Relaxed surfaces of Cs2Zn3Se4 (Ibam)

Miller indices refer to the conventional cell with roughly a = 6.1 Å, b = 11.7 Å, c = 14.4 Å. A slab's termination, or an adsorbate's site, needn't be the most stable one. Unless it was free, the lattice is the bulk crystal's, which may come from another functional.

A (001) slab (8 Cs, 16 Se and 12 Zn atoms), relaxed in r2SCAN+rVV10:
36
Lattice="5.9992 0 0 0 11.7581 0 0 0 30.694" pbc="T T F"
Cs 1.715 4.568 8.616
Cs 1.284 10.447 8.616
Se 1.723 1.586 10.369
Se 4.692 4.307 10.36
Se 1.277 7.465 10.369
Se 4.306 10.186 10.36
Zn 0.015 2.654 11.731
Zn 2.985 8.533 11.731
Zn 3.046 0.014 11.758
Zn 3.057 3.179 11.802
Zn 5.953 5.893 11.758
Zn 5.941 9.058 11.802
Se 1.355 4.339 13.124
Se 1.644 10.218 13.124
Se 4.383 1.536 13.174
Se 4.615 7.415 13.174
Cs 1.41 1.425 15.33
Cs 1.59 7.304 15.33
Cs 4.409 4.454 15.364
Cs 4.59 10.333 15.364
Se 1.384 4.343 17.52
Se 1.616 10.222 17.52
Se 4.355 1.54 17.569
Se 4.644 7.419 17.569
Zn 0.058 2.7 18.892
Zn 0.047 5.865 18.936
Zn 2.942 8.579 18.892
Zn 2.953 11.744 18.936
Zn 3.014 3.225 18.963
Zn 5.984 9.104 18.963
Se 1.693 1.573 20.334
Se 4.723 4.293 20.325
Se 1.307 7.452 20.334
Se 4.276 10.172 20.325
Cs 4.715 1.311 22.078
Cs 4.284 7.19 22.078

A (001) slab (8 Cs, 16 Se and 12 Zn atoms), relaxed in r2SCAN+rVV10 with the first 14 atoms held:
36
Lattice="5.9992 0 0 0 11.7581 0 0 0 28.5067" pbc="T T F"
Cs 1.39 1.418 13.16
Cs 4.389 4.461 13.16
Cs 1.61 7.297 13.16
Cs 4.61 10.34 13.16
Se 4.342 1.55 15.347
Se 1.342 4.329 15.347
Se 4.657 7.429 15.347
Se 1.658 10.208 15.347
Zn 3 0 16.738
Zn 0 2.687 16.738
Zn 3 3.192 16.738
Zn 0 5.879 16.738
Zn 3 8.566 16.738
Zn 0 9.071 16.738
Se 1.696 1.56 8.472
Se 4.696 4.319 8.472
Se 1.303 7.439 8.472
Se 4.303 10.198 8.472
Zn 5.959 2.636 9.713
Zn 2.96 3.243 9.713
Zn 3.04 8.515 9.713
Zn 0.04 9.122 9.713
Zn 3 0 9.792
Zn 0 5.879 9.792
Se 4.366 1.537 11.256
Se 1.366 4.342 11.256
Se 4.633 7.416 11.256
Se 1.634 10.221 11.256
Se 1.636 1.539 18.212
Se 4.636 4.34 18.212
Se 1.363 7.418 18.212
Se 4.363 10.219 18.212
Cs 4.592 1.421 20.106
Cs 1.592 4.458 20.106
Cs 4.407 7.3 20.106
Cs 1.407 10.337 20.106

A (010) slab (8 Cs, 16 Se and 12 Zn atoms), relaxed in r2SCAN+rVV10:
36
Lattice="5.9992 0 0 0 14.314 0 0 0 27.6337" pbc="T T F"
Cs 1.5 0 9.029
Cs 4.499 7.157 9.029
Se 4.504 2.1 9.526
Se 1.495 5.057 9.526
Se 1.495 9.257 9.526
Se 4.504 12.214 9.526
Zn 0 3.578 10.609
Zn 3 3.578 10.583
Zn 0 10.735 10.609
Zn 3 10.735 10.583
Cs 4.497 0 12.357
Se 1.498 2.216 12.367
Se 4.501 4.941 12.367
Cs 1.502 7.157 12.357
Se 4.501 9.373 12.367
Se 1.498 12.098 12.367
Zn 0 3.578 13.824
Zn 3 3.578 13.81
Zn 0 10.735 13.824
Zn 3 10.735 13.81
Cs 1.497 0 15.277
Se 4.497 2.216 15.267
Se 1.502 4.941 15.267
Cs 4.502 7.157 15.277
Se 1.502 9.373 15.267
Se 4.497 12.098 15.267
Zn 3 3.578 17.024
Zn 3 10.735 17.024
Zn 0 3.578 17.051
Zn 0 10.735 17.051
Se 1.504 2.1 18.108
Se 4.495 5.057 18.108
Se 4.495 9.257 18.108
Se 1.504 12.214 18.108
Cs 4.5 0 18.605
Cs 1.499 7.157 18.605

A (123) slab (16 Cs, 32 Se and 24 Zn atoms), relaxed in r2SCAN+rVV10:
72
Lattice="9.7357 0 0 -3.4035 16.4508 0 0 0 27.6829" pbc="T T F"
Zn 0.142 13.183 8.718
Zn 2.874 0.915 8.833
Se 2.522 13.531 8.788
Se 5.22 1.11 8.941
Se 1.137 2.451 8.907
Zn 2.03 4.635 8.879
Cs 7.551 3.971 8.992
Se 4.263 5.523 8.996
Se 0.496 6.45 9.129
Cs 6.875 8.121 9.131
Se 3.568 9.569 9.111
Cs 5.089 16.22 9.093
Se -0.411 10.982 9.227
Cs 5.916 12.27 9.207
Se -1.199 15.066 9.302
Zn 2.655 7.38 9.692
Zn 1.969 11.272 9.861
Zn 1.469 15.324 10.023
Zn 5.333 1.56 11.358
Zn 4.594 5.511 11.442
Zn 3.916 9.448 11.575
Se 7.75 1.857 12.001
Se 6.973 5.867 12.088
Cs -0.24 8.673 12.098
Se 6.145 10.307 12.189
Cs 0.6 4.539 12.294
Se 3.08 7.266 12.272
Se 2.321 11.296 12.341
Se 5.364 14.337 12.252
Cs 1.446 0.662 12.387
Cs -1.016 12.907 12.392
Se 1.45 15.754 12.411
Se 4.112 3.307 12.522
Zn 4.532 12.124 12.92
Zn 3.825 16.116 13.052
Zn 6.533 3.629 13.192
Zn 7.174 6.291 14.491
Zn 6.478 10.254 14.631
Zn 5.771 14.247 14.763
Se -0.141 6.613 15.161
Cs 2.525 9.258 15.296
Se -0.882 10.616 15.272
Cs 1.584 13.463 15.291
Se -1.753 15.075 15.342
Se 0.891 2.654 15.411
Cs 3.371 5.38 15.389
Se 4.939 12.034 15.43
Se 4.159 16.063 15.494
Cs 4.211 1.246 15.585
Se 6.734 4.053 15.595
Se 5.957 8.063 15.682
Zn 0.055 0.472 16.108
Zn -0.623 4.408 16.241
Zn -1.362 8.359 16.325
Zn -0.901 11.046 17.66
Zn -1.401 15.098 17.822
Zn 1.316 2.54 17.991
Se 1.766 11.304 18.381
Cs 4.388 14.1 18.476
Se 0.979 15.388 18.456
Se 0.403 0.35 18.572
Cs 6.831 1.799 18.552
Se 3.475 3.47 18.554
Cs 5.215 10.151 18.59
Se -0.292 4.397 18.687
Cs 6.156 5.949 18.691
Se -1.249 8.809 18.742
Zn 1.941 5.284 18.804
Se 2.834 7.469 18.776
Zn 1.097 9.004 18.85
Se -1.955 12.839 18.895
Zn 0.426 13.187 18.965

A (112) slab (12 Cs, 24 Se and 18 Zn atoms), relaxed in r2SCAN+rVV10:
54
Lattice="9.7357 0 0 4.4837 12.1103 0 0 0 29.2257" pbc="T T F"
Se 4.998 4.492 8.49
Cs 11.244 5.419 8.643
Zn 5.448 6.853 8.68
Se 7.87 6.991 8.889
Se 3.738 8.341 9.167
Zn 7.038 4.784 9.58
Cs 10.177 9.761 9.648
Zn 4.626 10.455 9.706
Se 6.867 11.258 10.08
Se 8.363 0.057 10.417
Cs 4.967 1.659 10.799
Zn 0.783 0.744 11.254
Se 1.688 3.028 11.268
Zn 8.028 6.82 11.346
Se 7.538 4.32 11.84
Se 10.419 6.931 12.033
Cs 4.091 5.686 12.076
Zn 7.227 10.597 12.432
Zn 9.939 4.544 12.508
Se 6.762 8.186 12.905
Cs 12.975 9.45 12.986
Se 9.601 10.775 13.152
Zn 2.061 2.249 13.633
Zn 9.187 8.331 13.643
Se 5.705 12.075 13.695
Cs 7.61 1.322 13.892
Se 4.294 2.921 14.376
Se 10.2 3.836 14.85
Cs 6.884 5.435 15.334
Se 3.537 6.793 15.531
Zn 2.697 4.508 15.593
Zn 9.79 10.536 15.583
Se 9.376 8.092 16.073
Cs 6.002 9.417 16.24
Se 12.216 10.682 16.321
Zn 4.555 2.212 16.718
Zn 11.751 8.27 16.794
Cs 0.667 1.071 17.15
Se 8.559 11.936 17.193
Se 6.956 2.437 17.386
Zn 10.95 12.047 17.88
Se 3.071 3.729 17.957
Zn 3.975 6.013 17.972
Cs 9.527 5.098 18.427
Se 6.131 6.7 18.809
Se 12.111 7.609 19.146
Zn 4.616 8.413 19.519
Zn 7.456 1.973 19.646
Cs 8.801 9.107 19.578
Se 5.504 10.526 20.059
Se 11.108 11.877 20.336
Zn 13.529 12.014 20.545
Cs 3.25 1.338 20.583
Se 9.496 2.265 20.736
